Relaxed structures: Im-3m Li(110) on Fd-3m LaNi2(110)

9 cells of Li(110) on 2 of LaNi2(110), with [1-1-1] along [1-1-2]; the film is strained by −1.3% and −1.3% in the plane and +0.8% along its normal. The learned potential PET-MAD placed the film on the substrate, for up to three pairs of terminations. DFT then relaxed up to 6 Å on each side of the interface, with the rest of the substrate held and the rest of the film rigid, and the same atoms of each slab alone.

The interface (La20Li45Ni40), relaxed in r2SCAN+rVV10:
105
Lattice="5.1454 7.2767 0 -5.1454 7.2767 0 0 0 38.4" pbc="T T F"
La 0.01 5.798 7.669
La -2.564 10.585 7.683
La 2.582 10.585 7.683
La 0.01 13.075 7.669
Ni -3.855 8.187 8.207
Ni -1.28 8.181 8.212
Ni 1.291 8.187 8.207
Ni 3.865 8.181 8.212
Ni 0.009 2.845 9.128
Ni -2.564 6.25 9.125
Ni 2.581 6.25 9.125
Ni 0.009 10.121 9.128
Ni -1.283 4.55 10.32
Ni 1.29 4.546 10.319
Ni -1.283 11.826 10.32
Ni 1.29 11.823 10.319
La 0.014 7.232 10.553
La -2.559 9.136 10.553
La 2.586 9.136 10.553
La 0.014 14.509 10.553
Ni 0.005 2.772 11.744
Ni -2.567 6.324 11.745
Ni 2.578 6.324 11.745
Ni 0.005 10.049 11.744
La -2.573 3.638 13.026
La 2.573 3.638 13.026
La 0 5.458 13.026
Ni -3.859 8.186 13.026
Ni -1.286 8.186 13.026
Ni 1.286 8.186 13.026
Ni 3.859 8.186 13.026
La 0 12.734 13.026
Ni 0.006 2.721 14.285
Ni -2.58 6.367 14.283
Ni 2.583 6.372 14.283
Ni -0.002 9.997 14.283
Ni -1.285 4.548 15.615
Ni 1.297 4.549 15.611
La 0.008 7.204 15.611
La -2.573 9.142 15.604
La 2.586 9.168 15.624
Ni -1.281 11.816 15.609
Ni 1.282 11.815 15.613
La -0.001 14.483 15.63
Ni 0.011 2.795 16.789
Ni -2.581 6.293 16.785
Ni 2.585 6.309 16.785
Ni 0.001 10.049 16.785
Ni -1.294 8.092 18.041
Ni 1.306 8.156 18.037
Ni -3.852 8.211 18.053
Ni 3.881 8.271 18.087
La 0.048 5.578 18.486
La -2.49 10.719 18.479
La 2.485 10.771 18.523
La -0.049 12.954 18.544
Ni 0.029 2.745 19.19
Ni -2.629 6.409 19.18
Ni 2.633 6.537 19.181
Ni -0.027 9.756 19.167
Li -4.116 8.188 20.643
Li -1.518 7.998 20.746
Li 1.151 7.922 20.757
Li 3.684 8.704 20.798
Li 1.465 3.718 21.338
Li -1.119 4.51 21.259
Li -3.623 5.516 21.396
Li -0.295 10.544 21.437
Li 3.33 5.902 21.465
Li -2.742 9.325 23.538
Li -0.438 2.812 23.566
Li 1.091 5.478 23.602
Li -1.741 6.264 23.582
Li -4.664 6.993 23.59
Li 2.851 7.816 23.648
Li 0.054 8.561 23.619
Li 1.855 10.889 23.594
Li -1.121 11.793 23.831
Li -0.011 1.287 26.038
Li 1.704 3.713 26.038
Li -1.154 4.521 26.038
Li 3.42 6.138 26.038
Li 0.561 6.947 26.038
Li -2.298 7.755 26.038
Li 2.276 9.372 26.038
Li -0.582 10.181 26.038
Li 1.133 12.606 26.038
Li -0.582 2.907 28.468
Li 1.133 5.332 28.468
Li -1.725 6.141 28.468
Li -4.584 6.949 28.468
Li 2.848 7.758 28.468
Li -0.01 8.567 28.468
Li -2.869 9.375 28.468
Li 1.705 10.992 28.468
Li -1.154 11.801 28.468
Li -0.012 1.29 30.843
Li 1.703 3.716 30.843
Li -1.155 4.524 30.843
Li 3.419 6.142 30.843
Li 0.56 6.95 30.843
Li -2.299 7.759 30.843
Li 2.275 9.376 30.843
Li -0.583 10.184 30.843
Li 1.132 12.61 30.843

The strained slab of Im-3m Li(110) alone (Li45), relaxed in r2SCAN+rVV10:
45
Lattice="5.1454 7.2767 0 -5.1454 7.2767 0 0 0 23.04" pbc="T T F"
Li -0.021 1.27 6.718
Li 1.694 3.696 6.718
Li -1.164 4.504 6.718
Li 3.409 6.121 6.718
Li 0.551 6.93 6.718
Li -2.308 7.738 6.718
Li 2.266 9.355 6.718
Li -0.593 10.164 6.718
Li 1.122 12.59 6.718
Li -0.59 2.887 9.092
Li 1.125 5.313 9.092
Li -1.733 6.121 9.092
Li -4.592 6.93 9.092
Li 2.84 7.738 9.092
Li -0.018 8.547 9.092
Li -2.877 9.355 9.092
Li 1.697 10.972 9.092
Li -1.162 11.781 9.092
Li -0.019 1.266 11.517
Li 1.696 3.692 11.517
Li -1.162 4.5 11.517
Li 3.411 6.118 11.517
Li 0.553 6.926 11.517
Li -2.306 7.734 11.517
Li 2.268 9.352 11.517
Li -0.591 10.16 11.517
Li 1.124 12.586 11.517
Li -0.59 2.886 13.947
Li 1.125 5.312 13.947
Li -1.734 6.12 13.947
Li -4.592 6.929 13.947
Li 2.84 7.737 13.947
Li -0.018 8.546 13.947
Li -2.877 9.354 13.947
Li 1.697 10.971 13.947
Li -1.162 11.78 13.947
Li -0.02 1.27 16.322
Li 1.695 3.695 16.322
Li -1.163 4.504 16.322
Li 3.41 6.121 16.322
Li 0.552 6.929 16.322
Li -2.307 7.738 16.322
Li 2.267 9.355 16.322
Li -0.592 10.164 16.322
Li 1.123 12.589 16.322

The interface (La20Li45Ni40), relaxed in r2SCAN+rVV10:
105
Lattice="5.1454 7.2767 0 -5.1454 7.2767 0 0 0 38.4" pbc="T T F"
Ni 0.003 2.764 7.456
Ni -2.565 6.356 7.461
Ni 2.58 6.356 7.461
La 0.003 6.934 7.507
La -2.572 9.455 7.5
La 2.574 9.455 7.5
Ni 0.003 10.04 7.456
La 0.003 14.211 7.507
Ni -1.288 4.553 8.501
Ni 1.288 4.556 8.503
Ni -1.288 11.83 8.501
Ni 1.288 11.833 8.503
Ni 0 2.61 9.723
Ni -2.574 6.485 9.729
Ni 2.571 6.485 9.729
Ni 0 9.887 9.723
La 0.003 5.572 10.807
La -2.568 10.796 10.804
La 2.577 10.796 10.804
La 0.003 12.849 10.807
Ni -3.862 8.188 10.883
Ni -1.287 8.186 10.885
Ni 1.283 8.188 10.883
Ni 3.858 8.186 10.885
Ni 0 2.729 12.175
Ni -2.573 6.367 12.175
Ni 2.573 6.367 12.175
Ni 0 10.005 12.175
La 0 0 13.461
Ni -1.286 4.548 13.461
Ni 1.286 4.548 13.461
La 0 7.277 13.461
La -2.573 9.096 13.461
La 2.573 9.096 13.461
Ni -1.286 11.825 13.461
Ni 1.286 11.825 13.461
Ni -0.01 2.705 14.755
Ni -2.574 6.388 14.757
Ni 2.569 6.382 14.76
Ni 0.003 9.981 14.762
La -0.004 5.518 15.976
La -2.565 10.84 15.99
La 2.557 10.832 15.995
La -0.009 12.785 15.976
Ni -3.868 8.188 16.124
Ni -1.282 8.19 16.138
Ni 3.844 8.18 16.14
Ni 1.287 8.185 16.157
Ni -0.028 2.647 17.337
Ni -2.573 6.462 17.336
Ni 2.556 6.447 17.373
Ni 0.016 9.924 17.378
Ni 1.25 4.517 18.336
Ni -1.298 4.577 18.355
Ni -1.281 11.81 18.407
Ni 1.295 11.865 18.362
La -0.067 14.346 18.744
La 0.027 7.067 18.799
La -2.575 9.322 18.78
La 2.604 9.431 18.894
Li 2.465 5.652 20.171
Li 0.095 10.754 20.313
Li -0.038 3.661 20.443
Li -2.577 5.637 20.432
Li 2.686 7.825 21.818
Li -4.097 8.356 21.786
Li -0.676 8.477 21.795
Li -2.499 10.869 21.805
Li -0.241 13.006 21.793
Li -0.099 5.779 22.661
Li 2.655 10.663 22.761
Li -2.953 6.332 23.625
Li 0.287 3.036 23.755
Li -0.044 11.196 23.831
Li 2.48 5.365 23.897
Li 4.436 7.575 24.017
Li 1.06 8.29 24.044
Li -2.158 9.104 24.054
Li 0.003 4.285 26.253
Li -2.855 5.093 26.253
Li 1.718 6.711 26.253
Li -1.14 7.519 26.253
Li -3.999 8.328 26.253
Li 3.434 9.136 26.253
Li 0.575 9.945 26.253
Li -2.284 10.753 26.253
Li -0.568 13.179 26.253
Li 0.576 2.671 28.682
Li -2.283 3.479 28.682
Li 2.291 5.096 28.682
Li -0.568 5.905 28.682
Li -3.426 6.713 28.682
Li 4.006 7.522 28.682
Li 1.147 8.331 28.682
Li -1.711 9.139 28.682
Li 0.004 11.565 28.682
Li 0.002 4.288 31.057
Li -2.856 5.097 31.057
Li 1.717 6.714 31.057
Li -1.141 7.522 31.057
Li -4 8.331 31.057
Li 3.433 9.14 31.057
Li 0.574 9.948 31.057
Li -2.285 10.757 31.057
Li -0.569 13.182 31.057
